Relaxed structures: YAu5

One point defect at a time was put into YAu5: Y vacancy; Au vacancy (6-fold site). The perfect cell has 24 atoms. Its lattice was held, and the atoms relaxed.

A neutral Y vacancy in YAu5 (F-43m), 24-atom cell, relaxed in r2SCAN (our DFT code):
23
Lattice="0 0 7.7577 7.7577 0 0 0 7.7577 0" pbc="T T T"
Y 3.92 3.825 0.03
Au 6.687 5.171 0.618
Au 2.616 1.09 0.823
Au 4.414 6.716 1.035
Au 0.898 3.235 1.289
Au 1.795 5.916 1.835
Au 5.854 2.079 2.01
Au 6.687 7.133 2.581
Au 3.122 2.857 2.911
Au 5.115 4.826 2.925
Au 1.046 1.036 3.087
Y 3.92 7.721 3.926
Y 0.06 3.669 4.083
Au 0.898 6.462 4.516
Au 5.036 2.845 4.907
Au 3.122 4.84 4.894
Au 6.841 0.699 5.057
Au 5.854 5.742 5.673
Au 2.084 1.972 5.779
Au 1.046 4.665 6.715
Au 2.616 6.928 6.661
Au 4.783 0.885 6.866
Au 6.841 2.694 7.052

A neutral Y vacancy in YAu5 (F-43m), 24-atom cell, relaxed in PBEsol (VASP):
23
Lattice="0 0 7.6819 7.6819 0 0 0 7.6819 0" pbc="T T T"
Y 3.866 3.818 0.009
Au 6.665 5.077 0.658
Au 2.611 1.021 0.873
Au 4.473 6.686 0.99
Au 0.899 3.133 1.204
Au 1.916 5.742 1.933
Au 5.783 2.028 1.986
Au 6.665 7.018 2.599
Au 3.07 2.856 2.866
Au 5.036 4.792 2.883
Au 1.006 1.066 3.076
Y 0.038 3.726 3.949
Y 3.866 7.667 3.857
Au 0.899 6.471 4.542
Au 4.977 2.842 4.833
Au 3.07 4.809 4.819
Au 6.741 0.716 5.006
Au 5.783 5.69 5.647
Au 2.029 1.951 5.724
Au 1.006 4.6 6.609
Au 2.611 6.803 6.655
Au 4.672 0.914 6.761
Au 6.741 2.67 6.959

A neutral Au vacancy (6-fold site) in YAu5 (F-43m), 24-atom cell, relaxed in r2SCAN (our DFT code):
{"group": "R3m", "cell": {"a": 10.971, "c": 13.437}, "sites": [["Au", "3a", 0, 0, 0.256], ["Au", "9b", 0.0133, 0.5066, 0.2519], ["Au", "9b", 0.0821, 0.1641, 0.7781], ["Au", "9b", 0.1652, 0.0826, 0.4841], ["Au", "9b", 0.1726, 0.3452, 0.9546], ["Au", "18c", 0.0827, 0.4157, 0.7852], ["Y", "3a", 0, 0, 0.9894], ["Y", "9b", 0.0163, 0.5081, 0.0041]]}

A neutral Au vacancy (6-fold site) in YAu5 (F-43m), 24-atom cell, relaxed in PBEsol (VASP):
{"group": "R3m", "cell": {"a": 10.864, "c": 13.305}, "sites": [["Au", "3a", 0, 0, 0.2477], ["Au", "9b", 0.0079, 0.5039, 0.2507], ["Au", "9b", 0.0821, 0.1642, 0.7761], ["Au", "9b", 0.1646, 0.0823, 0.4816], ["Au", "9b", 0.1695, 0.339, 0.9562], ["Au", "18c", 0.082, 0.4149, 0.7884], ["Y", "3a", 0, 0, 0.9917], ["Y", "9b", 0.0154, 0.5077, 0.004]]}
